Relaxed structures from a DFT study of NH3 adsorbed on Ge(100)-(2×1), with one SH and one H on each dimer, and every SH on the same side of the row

They can include metastable forms and reference structures, such as a clean host or a free molecule. Learned potentials proposed many of the starting structures, and made any amorphous part.

A slab (Ge56H27NS4), relaxed in r2SCAN+rVV10 with the first 32 atoms held:
88
Lattice="11.3135 0 0 0 11.3135 0 0 0 29" pbc="T T F"
H 3.677 0.849 5.008
H 9.332 0.846 5.002
H 4.809 1.98 5.006
H 10.468 1.982 5.001
H 0.847 3.673 5.001
H 6.505 3.678 5.008
H 1.982 4.81 5.002
H 7.637 4.81 5.006
H 3.675 6.502 5
H 9.333 6.506 5.008
H 4.812 7.638 5.001
H 10.465 7.64 5.005
H 0.85 9.334 5.009
H 6.503 9.33 5.001
H 1.98 10.467 5.006
H 7.641 10.466 5
Ge 2.828 0 5.938
Ge 8.485 0 5.938
Ge 0 2.828 5.938
Ge 5.657 2.828 5.938
Ge 2.828 5.657 5.938
Ge 8.485 5.657 5.938
Ge 0 8.485 5.938
Ge 5.657 8.485 5.938
Ge 1.414 1.414 7.353
Ge 7.071 1.414 7.353
Ge 4.243 4.243 7.353
Ge 9.899 4.243 7.353
Ge 1.414 7.071 7.353
Ge 7.071 7.071 7.353
Ge 4.243 9.899 7.353
Ge 9.899 9.899 7.353
Ge 11.291 0.022 8.76
Ge 8.506 2.807 8.757
Ge 2.806 2.851 8.761
Ge 0.022 5.635 8.756
Ge 5.636 5.679 8.761
Ge 2.85 8.464 8.757
Ge 8.462 8.508 8.762
Ge 5.677 11.294 8.757
Ge 4.244 1.413 10.088
Ge 7.073 4.242 10.088
Ge 9.903 7.07 10.085
Ge 1.416 9.9 10.086
Ge 9.895 1.414 10.252
Ge 1.41 4.245 10.253
Ge 4.243 7.073 10.252
Ge 7.066 9.903 10.253
Ge 0.006 8.481 11.449
Ge 5.666 2.821 11.453
Ge 8.497 5.649 11.452
Ge 2.838 11.304 11.453
Ge 8.476 0.006 11.714
Ge 11.304 2.832 11.71
Ge 2.824 5.663 11.707
Ge 5.65 8.493 11.712
Ge 1.489 1.338 12.982
Ge 6.99 1.495 13.026
Ge 4.319 4.166 12.986
Ge 9.82 4.317 13.024
Ge 7.163 7.008 12.982
Ge 1.344 7.157 13.01
Ge 9.967 9.816 12.99
Ge 4.163 9.978 13.027
Ge 3.354 2.303 14.248
Ge 6.176 5.157 14.239
Ge 0.519 10.791 14.243
Ge 5.129 0.526 14.285
Ge 7.947 3.365 14.284
Ge 10.809 6.176 14.267
Ge 9.035 7.947 14.277
Ge 2.299 9.014 14.287
H 5.485 0.172 15.736
H 8.305 2.998 15.735
H 11.202 5.823 15.709
H 2.652 8.652 15.737
S 11.231 0.236 16.268
S 2.799 3.043 16.292
S 5.468 5.84 16.269
H 6.266 6.93 16.277
S 8.542 8.554 16.369
H 10.555 10.428 16.604
H 2.249 1.876 16.684
H 8.718 7.259 16.878
H 9.449 4.911 17.158
H 7.851 5.175 17.407
N 8.779 5.564 17.548
H 8.946 5.603 18.547

A slab (Ge56H27NS4), relaxed in r2SCAN+rVV10 with the first 32 atoms held:
88
Lattice="11.3135 0 0 0 11.3135 0 0 0 29" pbc="T T F"
H 3.677 0.849 5.008
H 9.332 0.846 5.002
H 4.809 1.98 5.006
H 10.468 1.982 5.001
H 0.847 3.673 5.001
H 6.505 3.678 5.008
H 1.982 4.81 5.002
H 7.637 4.81 5.006
H 3.675 6.502 5
H 9.333 6.506 5.008
H 4.812 7.638 5.001
H 10.465 7.64 5.005
H 0.85 9.334 5.009
H 6.503 9.33 5.001
H 1.98 10.467 5.006
H 7.641 10.466 5
Ge 2.828 0 5.938
Ge 8.485 0 5.938
Ge 0 2.828 5.938
Ge 5.657 2.828 5.938
Ge 2.828 5.657 5.938
Ge 8.485 5.657 5.938
Ge 0 8.485 5.938
Ge 5.657 8.485 5.938
Ge 1.414 1.414 7.353
Ge 7.071 1.414 7.353
Ge 4.243 4.243 7.353
Ge 9.899 4.243 7.353
Ge 1.414 7.071 7.353
Ge 7.071 7.071 7.353
Ge 4.243 9.899 7.353
Ge 9.899 9.899 7.353
Ge 11.292 0.021 8.759
Ge 2.808 2.849 8.758
Ge 8.506 2.81 8.759
Ge 0.019 5.636 8.759
Ge 5.637 5.679 8.761
Ge 2.852 8.464 8.758
Ge 8.461 8.505 8.759
Ge 5.677 11.291 8.759
Ge 4.247 1.417 10.088
Ge 7.074 4.247 10.092
Ge 9.892 7.069 10.089
Ge 1.418 9.901 10.086
Ge 9.896 1.411 10.249
Ge 1.418 4.245 10.248
Ge 4.246 7.074 10.253
Ge 7.063 9.891 10.252
Ge 0.005 8.478 11.442
Ge 2.835 0.001 11.453
Ge 5.666 2.827 11.453
Ge 8.483 5.659 11.471
Ge 11.312 2.832 11.697
Ge 2.838 5.657 11.705
Ge 5.652 8.484 11.729
Ge 8.471 11.311 11.7
Ge 1.496 1.353 12.987
Ge 6.991 1.483 13.007
Ge 4.342 4.182 13
Ge 9.826 4.306 13.006
Ge 7.138 6.989 13.041
Ge 1.34 7.141 12.995
Ge 9.973 9.827 12.979
Ge 4.16 9.986 13.026
Ge 9.062 7.936 14.24
Ge 0.516 10.809 14.237
Ge 5.118 0.553 14.278
Ge 3.345 2.337 14.258
Ge 7.981 3.322 14.266
Ge 6.22 5.095 14.315
Ge 10.816 6.151 14.26
Ge 2.264 9.018 14.253
H 5.492 0.196 15.727
H 8.35 2.954 15.709
H 11.166 5.819 15.717
H 2.562 8.653 15.717
H 4.798 8.944 15.739
S 0.006 0.223 16.291
S 2.672 2.974 16.293
H 3.68 3.866 16.439
H 5.49 6.81 16.4
S 8.712 8.601 16.373
S 5.853 5.431 16.478
N 5.276 8.491 16.509
H 6.215 8.88 16.559
H 10.773 10.368 16.684
H 8.347 7.375 16.802
H 4.781 8.743 17.357

A slab (Ge56H24S4), relaxed in r2SCAN+rVV10 with the first 32 atoms held:
84
Lattice="11.3135 0 0 0 11.3135 0 0 0 29" pbc="T T F"
H 3.677 0.849 5.008
H 9.332 0.846 5.002
H 4.809 1.98 5.006
H 10.468 1.982 5.001
H 0.847 3.673 5.001
H 6.505 3.678 5.008
H 1.982 4.81 5.002
H 7.637 4.81 5.006
H 3.675 6.502 5
H 9.333 6.506 5.008
H 4.812 7.638 5.001
H 10.465 7.64 5.005
H 0.85 9.334 5.009
H 6.503 9.33 5.001
H 1.98 10.467 5.006
H 7.641 10.466 5
Ge 2.828 0 5.938
Ge 8.485 0 5.938
Ge 0 2.828 5.938
Ge 5.657 2.828 5.938
Ge 2.828 5.657 5.938
Ge 8.485 5.657 5.938
Ge 0 8.485 5.938
Ge 5.657 8.485 5.938
Ge 1.414 1.414 7.353
Ge 7.071 1.414 7.353
Ge 4.243 4.243 7.353
Ge 9.899 4.243 7.353
Ge 1.414 7.071 7.353
Ge 7.071 7.071 7.353
Ge 4.243 9.899 7.353
Ge 9.899 9.899 7.353
Ge 11.291 0.021 8.761
Ge 8.506 2.807 8.757
Ge 2.807 2.85 8.762
Ge 0.022 5.635 8.756
Ge 5.636 5.679 8.761
Ge 2.85 8.463 8.757
Ge 8.463 8.508 8.762
Ge 5.677 11.294 8.757
Ge 4.246 1.415 10.089
Ge 7.072 4.241 10.087
Ge 9.903 7.07 10.086
Ge 1.417 9.899 10.087
Ge 9.896 1.414 10.252
Ge 1.411 4.245 10.254
Ge 4.241 7.072 10.252
Ge 7.066 9.903 10.252
Ge 8.497 5.647 11.449
Ge 5.668 2.821 11.456
Ge 0.009 8.478 11.452
Ge 2.84 11.305 11.451
Ge 8.473 0.009 11.712
Ge 11.305 2.832 11.708
Ge 2.826 5.66 11.711
Ge 5.648 8.495 11.71
Ge 1.492 1.339 12.98
Ge 6.993 1.499 13.03
Ge 4.323 4.166 12.991
Ge 9.813 4.309 13.021
Ge 7.149 6.996 12.978
Ge 1.348 7.155 13.019
Ge 9.973 9.826 12.986
Ge 4.164 9.979 13.027
Ge 9.043 7.931 14.235
Ge 0.527 10.793 14.244
Ge 5.129 0.528 14.285
Ge 3.353 2.305 14.251
Ge 7.949 3.363 14.297
Ge 6.177 5.15 14.256
Ge 10.81 6.161 14.266
Ge 2.303 9.014 14.291
H 5.485 0.169 15.736
H 8.319 3.005 15.742
H 11.139 5.831 15.73
H 2.656 8.655 15.741
S 11.255 0.259 16.265
S 2.799 3.06 16.285
S 5.49 5.827 16.282
H 6.322 6.89 16.306
S 8.557 8.56 16.359
H 2.227 1.906 16.681
H 10.646 10.432 16.651
H 8.879 7.371 16.901
